Relaxed structures: amorphous Zr65Si21Mg14 oxide

A learned potential made each cell by melting and quenching, and DFT then relaxed it at 0 K.

A cell of the glass, with its volume free (Mg5O65Si7Zr23), relaxed in r2SCAN+rVV10:
100
Lattice="10.759 0 0 0 10.759 0 0 0 10.759" pbc="T T T"
O 2.128 5.652 0.19
O 9.225 7.384 0.206
O 8.904 1.619 0.379
O 4.107 7.609 0.362
O 0.985 2.465 0.509
O 5.868 3.506 0.452
Zr 7.304 10.726 0.59
O 6.14 5.996 0.787
Zr 3.487 9.559 0.787
Zr 10.642 0.831 0.913
Si 6.969 4.594 0.969
Zr 4.073 5.25 1
O 5.326 10.395 1.218
Zr 2.79 2.121 1.457
O 9.183 10.073 1.532
O 1.938 0.138 1.598
O 1.133 8.369 1.802
Mg 1.585 6.371 1.963
Zr 9.834 8.032 1.956
O 2.683 4 2.25
O 10.518 6.164 2.387
O 7.514 4.469 2.527
O 3.409 6.509 2.577
O 7.166 0.392 2.711
O 5.06 4.451 2.748
O 3.616 9.382 2.937
O 4.121 1.651 2.97
O 0.091 0.895 3.149
O 10.392 3.512 3.219
O 8.262 7.328 3.187
Zr 5.221 10.712 3.309
Zr 1.472 9.762 3.376
Zr 8.916 0.027 3.704
Si 6.389 4.633 3.835
Zr 9.501 5.151 3.753
O 10.267 9.224 3.771
O 5.957 8.701 3.911
Zr 3.593 3.699 4.107
O 5.978 6.277 4.07
Si 0.081 2.303 4.2
O 1.794 2.467 4.223
Zr 3.993 7.4 4.231
Si 7.048 7.538 4.238
O 9.14 1.793 4.572
O 2.082 8.124 4.572
O 5.646 3.535 4.813
O 7.766 4.777 4.921
O 2.044 10.734 5.143
O 3.46 5.481 5.203
O 5.645 0.513 5.253
O 10.542 5.413 5.377
O 8.132 10.093 5.482
O 7.676 7.46 5.734
O 0.16 2.446 5.931
O 4.187 8.619 6.022
O 3.566 2.888 6.109
Si 6.896 0.073 6.246
Mg 5.534 2.339 6.305
Zr 1.951 1.688 6.387
Zr 2.017 9.086 6.434
Mg 8.973 2.391 6.488
O 0.236 8.206 6.45
Mg 9.064 8.533 6.667
O 7.254 1.507 6.864
Zr 7.553 5.644 6.896
O 5.621 5.849 6.863
Zr 0.593 6.283 7.015
Zr 3.984 4.889 7.289
O 6.241 9.828 7.336
O 2.46 7.258 7.429
Si 4.707 9.321 7.4
O 0.903 10.702 7.473
O 9.353 6.516 7.569
O 3.53 10.464 7.601
O 8.185 3.855 7.715
O 1.937 4.734 7.789
O 5.078 3.23 8.084
O 9.201 9.687 8.178
O 9.641 1.541 8.266
Si 10.287 0.031 8.417
O 2.035 2.162 8.476
O 4.675 8.314 8.659
O 7.338 6.362 8.937
Mg 2.239 0.236 9.128
O 0.577 6.573 9.141
O 4.197 5.732 9.289
Zr 8.521 2.766 9.434
O 10.287 4.026 9.47
Zr 2.623 7.167 9.486
Zr 1.51 3.822 9.594
Zr 9.374 6.032 9.602
O 6.758 1.36 9.843
Zr 4.968 2.292 9.795
O 0.262 0.04 9.897
Zr 5.976 7.399 9.939
O 2.37 9.143 9.901
O 3.617 0.847 10.525
O 6.983 8.999 10.501
O 3.42 3.42 10.667
O 8.228 4.486 10.726

A cell of the glass, with its volume free (Mg5O67Si8Zr23), relaxed in r2SCAN+rVV10:
103
Lattice="10.8128 0 0 0 10.8128 0 0 0 10.8128" pbc="T T T"
O 2.484 8.587 0.198
Zr 1.498 6.801 0.32
O 1.595 0.716 0.426
O 4.934 3.979 0.486
O 7.509 7.05 0.496
O 10.261 9.153 0.587
O 4.399 0.201 0.912
O 5.055 6.732 0.877
Zr 6.583 5.179 1.134
Zr 8.177 1.37 1.169
Mg 1.087 2.568 1.332
Zr 9.323 7.151 1.281
Si 3.769 4.596 1.44
Zr 2.574 10.098 1.481
O 7.025 10.654 1.527
O 9.848 2.68 1.576
O 8.746 5.157 1.719
O 7.057 3.116 1.751
O 2.958 3.234 1.891
O 2.878 5.927 2.074
Si 10.377 9.624 2.145
O 9.776 0.32 2.178
O 0.545 4.595 2.208
O 0.606 7.125 2.153
Si 9.83 4.118 2.32
O 4.076 8.926 2.439
O 5.037 4.989 2.646
O 1.042 9.675 2.846
Zr 5.566 10.365 2.774
O 9.368 8.614 2.907
Zr 4.54 7.065 2.956
O 5.26 1.73 3.121
O 6.401 8.113 3.105
O 1.11 1.808 3.327
Si 6.643 2.567 3.277
O 3.339 0.159 3.506
O 7.946 1.605 3.467
Zr 3.136 2.231 3.672
Zr 1.421 5.934 3.703
Zr 9.995 1.511 3.886
O 9.556 3.755 3.914
O 7.891 6.119 4.013
O 2.948 7.397 4.277
O 2.144 4.066 4.384
Si 6.99 7.378 4.438
O 6.533 3.564 4.511
O 6.362 10.407 4.6
O 10.624 6.619 4.837
Mg 9.824 8.679 4.782
Zr 2.74 9.549 4.963
O 5.508 6.955 5.099
O 9.832 10.808 5.122
Zr 9.174 5.2 5.417
O 7.95 8.22 5.455
O 3.884 2.594 5.559
O 1.515 10.71 5.751
O 2.099 5.877 6.114
O 4.392 9.851 6.109
Si 5.848 10.577 6.102
Zr 5.786 3.394 6.335
Zr 2.394 3.814 6.389
O 10.656 4.111 6.387
O 7.453 4.874 6.494
Zr 3.939 6.843 6.512
O 6.021 1.32 6.621
O 2.399 8.244 6.716
O 10.438 8.698 6.697
O 4.325 4.805 6.849
Zr 10.786 0.071 7.08
O 9.175 1.781 7.212
Zr 0.71 6.923 7.244
O 1.519 2.105 7.303
O 9.418 6.412 7.343
O 6.864 9.973 7.264
Zr 8.417 8.451 7.421
Zr 10.574 3.123 8.216
O 6.761 3.168 8.189
Zr 7.603 1.012 8.257
O 1.557 4.663 8.273
O 4.368 7.406 8.412
O 9.104 10.099 8.351
Zr 7.864 5.176 8.451
O 7.31 7.256 8.554
O 1.255 10.138 8.561
Mg 2.726 8.817 8.763
O 10.808 1.232 8.976
O 1.428 7.265 9.005
O 3.486 2.973 9.053
Zr 2.062 1.138 9.229
O 3.698 10.645 9.242
O 9.266 4.126 9.272
Si 2.343 4.033 9.547
Mg 5.394 3.159 9.638
O 5.929 1.219 9.737
O 6.429 5.181 9.879
Zr 5.786 7.441 9.942
Mg 10.211 10.485 9.969
O 8.551 1.022 10.113
O 1.191 3.057 10.149
O 5.815 9.387 10.128
Si 5.011 10.784 10.221
O 10.409 6.468 10.646
O 2.781 5.107 10.676

A cell of the glass, with its volume free (Mg5O65Si7Zr23), relaxed in r2SCAN+rVV10:
100
Lattice="10.8224 0 0 0 10.8224 0 0 0 10.8224" pbc="T T T"
O 7.143 10.333 0.252
O 1.588 9.049 0.479
O 9.267 3.184 0.554
Zr 0.079 4.596 0.558
Zr 5.612 6.933 0.647
O 7.567 7.558 0.654
Mg 0.198 7.756 0.753
O 3.534 6.839 0.879
O 9.734 6.266 1.117
O 6.002 3.197 1.282
Zr 0.606 10.704 1.257
O 1.957 4.304 1.436
O 3.396 1.634 1.605
O 8.484 0.984 1.777
O 10.027 9.333 1.777
Zr 7.97 9.507 1.942
O 0.474 1.701 2.163
O 5.783 8.538 2.272
Zr 3.085 5.763 2.452
Zr 8.957 2.753 2.637
O 10.51 4.22 2.605
Zr 2.165 2.65 2.712
O 5.353 6.086 2.698
O 7.791 4.494 2.949
O 1.177 6.365 3.143
O 1.91 10.198 3.146
Zr 5.856 3.754 3.239
O 3.819 4.006 3.264
O 8.409 7.892 3.386
Si 5.109 7.638 3.45
O 3.484 7.568 3.625
O 7.9 10.354 3.737
O 6.654 2.073 3.797
Si 0.29 5.111 3.819
Mg 1.62 8.289 3.797
O 4.494 10.614 4.061
Zr 7.884 6.185 4.206
Si 2.897 10.813 4.306
O 9.642 2.403 4.433
O 2.555 1.621 4.584
O 1.353 4.099 4.551
O 9.885 5.672 4.682
Zr 6.302 0.334 4.814
O 5.926 7.554 4.813
O 6.317 4.82 5.064
O 0.152 8.332 5.052
Zr 8.993 9.132 5.073
O 10.153 0.008 5.491
O 2.52 10.081 5.725
Si 9.602 1.514 5.764
O 8.189 7.08 5.981
O 7.233 9.663 6.024
O 8.039 1.448 6.264
Zr 1.869 2.859 6.277
O 5.314 1.033 6.4
Mg 10.164 6.799 6.371
O 10.739 2.305 6.744
Si 6.232 4.671 6.675
Zr 6.363 8.01 6.914
Zr 0.931 9.277 6.883
O 9.657 8.706 7.145
O 7.636 3.994 7.192
O 5.207 3.563 7.279
O 2.493 4.347 7.388
O 10.385 5.192 7.427
O 5.756 6.041 7.389
O 1.043 7.313 7.352
Mg 3.716 10.798 7.356
O 5.026 9.297 7.602
Zr 6.575 1.906 7.7
O 2.264 1.552 7.783
O 10.792 10.62 8.094
O 2.403 9.436 8.372
Zr 9.165 4.166 8.515
Mg 4.263 4.936 8.506
Zr 1.357 5.698 8.492
O 7.342 8.516 8.642
O 7.571 0.311 8.774
Zr 9.076 9.602 8.829
O 5.014 0.941 8.904
Zr 0.387 1.539 8.912
O 9.237 2.184 8.858
O 3.156 6.514 8.952
O 0.411 3.782 9.469
Zr 5.861 9.925 9.456
O 6.853 2.845 9.691
O 8.567 5.622 9.723
Zr 3.009 8.361 9.947
O 4.23 3.292 10.043
O 5.099 8.062 9.999
O 9.673 8.088 10.081
O 9.964 0.247 10.412
Zr 3.554 1.315 10.448
O 5.791 5.251 10.363
O 0.915 6.236 10.419
O 1.577 1.053 10.485
Zr 8.266 1.415 10.623
Si 5.729 3.649 10.588
O 4.039 10.187 10.569
Si 8.806 6.848 10.723

A cell of the glass, with its volume free (Mg5O67Si8Zr23), relaxed in r2SCAN+rVV10:
103
Lattice="10.8573 0 0 0 10.8573 0 0 0 10.8573" pbc="T T T"
O 1.595 10.206 0.122
Si 6.668 4.857 0.253
O 3.124 5.429 0.435
Zr 4.281 7.146 0.534
Zr 7.35 9.066 0.493
O 5.538 3.738 0.586
Zr 1.729 1.646 0.662
O 0.728 6.919 0.666
Zr 5.773 1.619 1.129
O 3.776 2.056 1.147
O 7.787 5.391 1.313
Zr 9.653 6.755 1.3
O 8.509 10.461 1.28
Zr 9.375 1.435 1.42
O 7.624 2.448 1.423
O 5.741 8.33 1.426
Zr 1.48 8.846 1.655
Zr 3.76 4.142 1.936
O 3.035 7.737 1.884
O 5.109 5.834 2.053
O 0.386 0.869 2.242
O 1.834 3.296 2.275
O 8.066 7.938 2.257
O 2.529 10.304 2.583
Mg 8.085 3.994 2.749
O 10.552 8.436 2.655
O 9.983 3.073 2.844
O 5.694 0.885 3.012
Mg 8.968 9.562 3.043
O 10.177 5.833 3.119
Zr 6.253 7.118 3.184
O 4.92 3.362 3.458
O 2.673 5.361 3.519
O 8.904 0.65 3.589
Zr 0.709 4.354 3.561
Si 4.802 1.85 3.975
O 7.185 5.557 4.03
O 3.214 1.506 4.077
Si 2.737 10.801 4.068
Zr 10.741 1.421 4.155
O 1.71 7.803 4.162
O 7.573 2.919 4.281
Si 2.966 6.747 4.322
O 4.456 7.367 4.275
Zr 10.659 7.291 4.58
O 6.696 8.417 4.838
O 3.906 10.035 4.833
O 1.26 10.793 4.853
O 9.242 9.02 5.021
O 0.491 3.076 5.146
Zr 7.769 1.216 5.319
O 0.688 5.608 5.344
O 5.439 1.537 5.502
Zr 7.378 4.414 5.701
O 9.807 0.772 5.93
Si 7.814 8.874 5.888
O 2.997 6.553 6.02
O 9.143 5.036 6.06
Zr 4.172 8.847 6.335
O 4.361 3.623 6.537
O 7.276 10.304 6.528
O 0.04 7.932 6.574
Zr 0.164 10.022 6.554
O 7.766 2.611 6.687
Si 4.644 2.072 6.875
Zr 0.002 4.311 6.885
O 3.197 1.365 7
O 8.107 7.81 7.087
O 2.321 9.099 7.083
Zr 4.201 5.458 7.268
O 6.346 5.116 7.419
O 5.134 7.326 7.391
Mg 1.683 7.139 7.483
O 1.457 3.171 7.817
O 0.881 0.542 7.945
O 4.623 10.051 7.864
Si 2.043 1.712 8.104
O 9.77 9.769 8.141
O 5.608 1.826 8.156
O 0.337 5.832 8.281
Zr 6.807 6.919 8.425
Mg 7.447 2.707 8.542
O 9.573 3.569 8.462
O 2.911 5.784 8.662
Zr 9.996 7.837 8.668
Zr 6.395 10.717 8.696
O 8.661 6.1 8.878
Mg 9.935 0.76 8.974
O 8.021 0.947 9.06
O 1.025 8.281 9.096
Zr 2.54 9.768 9.207
O 6.871 8.797 9.335
O 2.662 1.178 9.526
Si 9.118 4.676 9.534
O 7.63 4.057 9.979
O 3.734 8.468 9.974
Zr 1.415 5.295 10.188
O 6.034 6.129 10.255
O 1.524 3.412 10.563
O 9.103 8.043 10.616
O 10.531 1.494 10.675
O 6.053 0.029 10.758
O 10.086 5.04 10.771

A cell of the glass, with its volume free (Mg5O65Si7Zr23), relaxed in r2SCAN+rVV10:
100
Lattice="10.5741 0 0 0 10.5741 0 0 0 10.5741" pbc="T T T"
O 4.354 7.393 0.017
Zr 0.378 2.008 0.055
O 3.486 2.458 0.133
O 1.925 5.954 0.472
O 7.096 6.089 0.469
O 9.169 3.167 0.655
O 9.865 5.864 0.713
Zr 7.596 1.851 0.778
Zr 0.248 7.639 0.815
O 2.008 8.771 0.787
O 1.114 3.474 1.142
Zr 3.017 4.27 1.321
O 0.814 0.596 1.396
Zr 4.318 1.218 1.542
Zr 4.144 8.594 1.621
O 9.271 8.396 1.753
O 5.9 2.529 1.875
Mg 7.592 7.252 2.011
O 5.505 10.133 2.106
Mg 0.182 4.907 2.261
O 8.04 0.778 2.356
O 4.557 4.994 2.587
O 5.698 7.524 2.565
O 3.321 2.577 2.703
O 0.609 6.982 2.796
O 2.975 10.475 2.755
Si 1.34 0.296 2.851
O 3.367 7.368 3.072
O 2.049 4.872 3.156
Si 4.829 6.395 3.439
O 8.556 6.53 3.659
O 0.816 9.6 3.73
Zr 6.91 10.481 3.669
Zr 5.727 3.493 3.806
O 7.798 3.451 3.761
Zr 9.806 8.259 3.816
O 0.944 1.496 3.879
O 10.391 4.073 4.038
O 6.284 5.618 3.99
O 7.906 8.863 4.004
Zr 2.038 3.194 4.364
Zr 1.982 6.56 4.447
O 5.845 1.494 4.497
Mg 2.913 9.827 4.714
Si 8.985 3.84 4.765
Si 7.488 6.266 4.86
O 3.943 3.472 4.994
O 4.203 6.32 5.044
O 4.921 9.582 5.071
O 0.333 7.343 5.346
O 8.526 0.509 5.369
Mg 10.386 1.194 5.579
O 3.123 0.966 5.654
O 8.392 5.17 5.717
O 1.954 4.973 5.792
O 6.091 3.989 5.917
O 2.613 8.244 5.922
O 6.773 7.242 5.967
O 9.19 2.945 6.117
Zr 5.017 0.891 6.279
O 1.224 2.579 6.274
Zr 4.137 4.7 6.608
Zr 4.616 8.269 6.632
O 0.947 10.368 6.757
Si 7.931 0.528 6.867
O 9.395 8.446 6.946
O 6.773 9.947 6.984
Zr 0.801 8.322 7.177
O 6.967 1.828 7.272
Zr 7.511 3.87 7.363
Zr 0.736 4.233 7.496
Zr 2.15 1.202 7.564
O 4.13 2.213 7.738
O 4.045 6.514 7.673
Zr 7.7 7.957 7.713
O 4.208 10.084 7.661
O 9.111 0.338 7.969
O 0.895 6.36 8.116
O 2.661 4.435 8.234
O 5.566 4.542 8.164
O 9.43 4.307 8.393
O 7.633 6.072 8.507
O 5.746 8.05 8.457
O 0.923 2.573 8.74
O 2.339 8.429 8.822
Zr 2.644 6.291 9.221
Mg 5.635 9.949 9.23
Zr 5 2.959 9.428
Si 9.131 10.046 9.399
O 1.726 0.355 9.479
O 7.698 9.276 9.453
Zr 5.717 6.236 9.58
O 10.289 8.9 9.588
O 7.087 3.453 9.693
Si 2.446 9.579 9.991
O 5.908 1.176 10.208
Zr 8.582 4.877 10.168
O 4.312 4.833 10.293
O 9.181 0.74 10.412
O 3.942 10.057 10.547

A cell of the glass, with its volume free (Mg5O65Si7Zr23), relaxed in r2SCAN+rVV10:
100
Lattice="10.8883 0 0 0 10.8883 0 0 0 10.8883" pbc="T T T"
O 3.385 4.126 0.225
Zr 5.39 9.597 0.191
O 1.242 6.22 0.336
O 6.863 8.042 0.277
O 4.485 7.59 0.381
O 9.305 1.759 0.62
O 9.314 9.945 0.626
Si 5.879 6.765 0.743
O 1.432 0.183 0.825
O 5.53 2.645 0.751
Mg 8.738 8.129 0.797
O 6.846 0.132 0.852
Zr 1.838 4.424 1.417
O 10.594 4.343 1.549
O 8.922 6.335 1.482
Zr 10.468 0.299 1.578
O 2.11 8.408 1.557
O 4.175 10.308 1.561
Si 5.866 2.996 2.276
Zr 9.301 3.103 2.257
O 7.332 3.708 2.349
O 6.064 6.559 2.329
Si 6.979 0.231 2.481
O 2.027 2.795 2.547
Zr 2.426 10.077 2.49
O 2.509 5.635 2.901
O 8.478 0.657 2.957
O 5.955 1.446 2.976
O 4.756 3.73 3.137
O 6.491 9.719 3.107
Zr 7.764 5.982 3.215
O 0.22 10.267 3.238
O 10.57 1.951 3.321
O 9.326 4.582 3.823
O 2.874 0.611 4.097
O 0.205 6.634 4.346
O 8.205 7.656 4.306
O 2.407 8.818 4.262
Zr 1.706 2.379 4.414
Zr 2.345 6.817 4.414
Zr 9.87 0.472 4.695
Si 10.485 5.14 4.813
O 6.799 5.411 4.834
Zr 4.824 1.29 4.936
O 0.774 4.086 5.011
Zr 5.073 4.654 4.97
Zr 6.932 9.307 5.048
O 4.31 6.656 5.072
O 6.106 2.875 5.311
O 8.933 9.722 5.405
O 6.776 0.349 5.457
O 3.445 2.799 5.529
O 4.383 10.34 5.638
O 0.758 0.78 5.685
Zr 9.818 7.822 5.67
Zr 2.247 10.079 5.942
O 9.089 1.655 6.087
O 9.702 5.734 6.103
O 2.231 6.152 6.458
O 0.515 8.839 6.568
Zr 7.256 2.117 6.816
O 6.055 8.702 6.804
O 4.798 4.874 7.039
Zr 4.381 6.964 7.146
O 3.373 8.694 7.143
O 5.225 1.39 7.263
O 7.52 4.005 7.404
Mg 3.948 3.104 7.528
O 8.966 7.91 7.497
O 2.814 0.221 7.673
Mg 9.315 4.819 7.735
Zr 4.83 10.284 7.687
Mg 10.102 1.356 7.805
O 10.466 3.307 7.864
Si 1.849 5.71 7.979
O 2.103 4.029 8.14
Mg 7.254 8.269 8.376
O 0.376 6.177 8.481
O 5.995 6.803 8.467
Zr 10.608 8.589 8.634
O 8.134 1.619 8.66
O 3.037 6.468 8.837
O 9.794 10.438 8.837
Si 0.81 3.231 8.878
Zr 6.492 4.93 8.915
O 0.958 1.603 9.008
O 5.097 3.419 9.18
O 6.664 10.037 9.237
O 8.559 5.169 9.529
O 1.469 9.08 9.624
O 4.038 9.816 9.618
Zr 2.282 0.207 9.716
Zr 8.265 0.322 10.089
O 3.561 1.633 10.191
O 9.827 7.632 10.178
O 0.578 3.934 10.285
Si 4.368 2.986 10.566
Zr 10.122 5.642 10.73
Zr 2.476 7.617 10.683
O 6.084 5.399 10.856
